Relaxed surfaces of Ba3TiS5 (I4/mcm)

Miller indices refer to the conventional cell with roughly a = 8.7 Å, c = 13.6 Å. A slab's termination, or an adsorbate's site, needn't be the most stable one. Unless it was free, the lattice is the bulk crystal's, which may come from another functional.

A (101) slab (12 Ba, 20 S and 4 Ti atoms), relaxed in r2SCAN with the first 14 atoms held:
36
Lattice="9.192 0 0 -1.3459 15.064 0 0 0 23.0495" pbc="T T F"
S 8.834 1.604 10.076
S 3.565 9.136 10.076
Ba 7.23 4.251 10.345
Ba 1.962 11.783 10.345
S 5.269 2.043 11.525
S 4.465 5.832 11.494
S 0 9.575 11.525
S -0.804 13.364 11.494
S 0.804 5.786 11.555
S 4.727 13.318 11.555
Ba 7.23 7.367 12.704
Ba 1.962 14.899 12.704
S 1.704 2.483 12.973
S 5.627 10.015 12.973
S 7.62 13.495 8.097
S 3.981 12.154 8.211
S 3.207 5.934 8.255
Ba 4.727 14.856 8.809
S 6.8 7.272 9.231
Ba 0.813 7.765 9.236
S 2.948 0.078 9.518
Ti 4.53 7.109 9.632
Ti -0.613 14.699 9.656
Ba 6.235 11.013 9.808
Ba 2.722 3.35 10.195
Ba 7.816 0.736 12.855
Ba 2.957 8.137 13.241
Ti 0.613 4.451 13.394
Ti 4.662 12.042 13.418
S 7.59 4.008 13.531
Ba -0.813 11.386 13.813
S 2.392 11.878 13.819
Ba 4.465 4.295 14.24
S 5.211 6.996 14.838
S 5.985 13.217 14.795
S 1.572 5.655 14.953

A (101) slab (12 Ba, 20 S and 4 Ti atoms), relaxed in r2SCAN with the first 21 atoms held:
36
Lattice="9.192 0 0 -1.3459 15.064 0 0 0 23.0495" pbc="T T F"
S 7.62 13.495 6.847
S 3.207 5.934 7.005
S 3.981 12.154 6.961
Ba 4.727 14.856 7.559
S 6.8 7.272 7.981
Ba 0.813 7.765 7.986
S 2.948 0.078 8.268
Ti 4.53 7.109 8.382
Ti -0.613 14.699 8.406
Ba 6.235 11.013 8.558
S 8.834 1.604 8.826
S 3.565 9.136 8.826
Ba 2.722 3.35 8.945
Ba 7.23 4.251 9.095
Ba 1.962 11.783 9.095
S 4.465 5.832 10.244
S -0.804 13.364 10.244
S 5.269 2.043 10.275
S 0.804 5.786 10.305
S 0 9.575 10.275
S 4.727 13.318 10.305
Ba 2.062 14.973 11.33
Ba 7.174 7.36 11.515
Ba 7.852 0.758 11.632
S 5.676 10.208 11.737
S 1.794 2.526 11.984
Ba 2.94 8.229 11.979
Ti 0.617 4.493 12.183
Ti 4.663 12.157 12.225
S 7.582 4.036 12.284
Ba -0.782 11.449 12.589
S 2.391 11.942 12.574
Ba 4.433 4.358 13.049
S 5.149 7.082 13.616
S 6.008 13.337 13.582
S 1.498 5.802 13.697

A (101) slab with H added as an adsorbate (12 Ba, 1 H, 20 S and 4 Ti atoms, net moment 1 μB), relaxed in r2SCAN with the first 21 atoms held:
37
Lattice="9.192 0 0 -1.3459 15.064 0 0 0 23.0495" pbc="T T F"
S 7.62 13.495 6.847
S 3.207 5.934 7.005
S 3.981 12.154 6.961
Ba 4.727 14.856 7.559
S 6.8 7.272 7.981
Ba 0.813 7.765 7.986
S 2.948 0.078 8.268
Ti 4.53 7.109 8.382
Ti -0.613 14.699 8.406
Ba 6.235 11.013 8.558
S 8.834 1.604 8.826
S 3.565 9.136 8.826
Ba 2.722 3.35 8.945
Ba 7.23 4.251 9.095
Ba 1.962 11.783 9.095
S 4.465 5.832 10.244
S -0.804 13.364 10.244
S 5.269 2.043 10.275
S 0.804 5.786 10.305
S 0 9.575 10.275
S 4.727 13.318 10.305
Ba 7.262 7.362 11.337
Ba 2.055 14.933 11.313
Ba 7.881 0.788 11.642
Ba 2.785 8.173 11.811
S 5.683 10.169 11.759
S 1.783 2.459 11.984
Ti 0.645 4.487 12.23
Ti 4.66 12.135 12.216
S 7.552 4.095 12.273
Ba -0.791 11.48 12.583
S 2.386 11.894 12.566
Ba 4.437 4.141 12.815
S 5.201 7.02 13.638
S 5.987 13.328 13.587
S 1.632 5.818 13.704
H 5.038 7.485 14.883

A (101) slab (12 Ba, 20 S and 4 Ti atoms), relaxed in HSE06+D4 with the first 21 atoms held:
36
Lattice="9.192 0 0 -1.3459 15.064 0 0 0 23.0495" pbc="T T F"
S 7.62 13.495 6.847
S 3.207 5.934 7.005
S 3.981 12.154 6.961
Ba 4.727 14.856 7.559
S 6.8 7.272 7.981
Ba 0.813 7.765 7.986
S 2.948 0.078 8.268
Ti 4.53 7.109 8.382
Ti -0.613 14.699 8.406
Ba 6.235 11.013 8.558
S 8.834 1.604 8.826
S 3.565 9.136 8.826
Ba 2.722 3.35 8.945
Ba 7.23 4.251 9.095
Ba 1.962 11.783 9.095
S 4.465 5.832 10.244
S -0.804 13.364 10.244
S 5.269 2.043 10.275
S 0.804 5.786 10.305
S 0 9.575 10.275
S 4.727 13.318 10.305
Ba 2.071 14.972 11.309
Ba 7.176 7.367 11.473
Ba 7.844 0.749 11.604
S 5.685 10.217 11.687
S 1.808 2.531 11.927
Ba 2.948 8.213 11.944
S 7.597 4.028 12.237
Ti 0.628 4.479 12.156
Ti 4.663 12.145 12.194
Ba -0.787 11.447 12.547
S 2.394 11.94 12.518
Ba 4.452 4.363 13.002
S 5.158 7.079 13.549
S 6.009 13.321 13.532
S 1.525 5.768 13.658

A (101) slab with H added as an adsorbate (12 Ba, 1 H, 20 S and 4 Ti atoms, net moment 1 μB), relaxed in HSE06+D4 with the first 21 atoms held:
37
Lattice="9.192 0 0 -1.3459 15.064 0 0 0 23.0495" pbc="T T F"
S 7.62 13.495 6.847
S 3.207 5.934 7.005
S 3.981 12.154 6.961
Ba 4.727 14.856 7.559
S 6.8 7.272 7.981
Ba 0.813 7.765 7.986
S 2.948 0.078 8.268
Ti 4.53 7.109 8.382
Ti -0.613 14.699 8.406
Ba 6.235 11.013 8.558
S 8.834 1.604 8.826
S 3.565 9.136 8.826
Ba 2.722 3.35 8.945
Ba 7.23 4.251 9.095
Ba 1.962 11.783 9.095
S 4.465 5.832 10.244
S -0.804 13.364 10.244
S 5.269 2.043 10.275
S 0.804 5.786 10.305
S 0 9.575 10.275
S 4.727 13.318 10.305
Ba 7.34 7.34 11.325
Ba 2.06 14.946 11.301
Ba 7.895 0.799 11.627
S 5.706 10.179 11.687
Ba 2.778 8.137 11.817
S 1.81 2.38 11.959
S 7.53 4.054 12.178
Ti 4.665 12.112 12.173
Ti 0.669 4.446 12.28
Ba -0.796 11.474 12.547
S 2.399 11.865 12.5
Ba 4.437 4.122 12.851
S 5.262 7.032 13.529
S 5.987 13.29 13.536
S 1.803 5.808 13.666
H 5.214 7.454 14.798
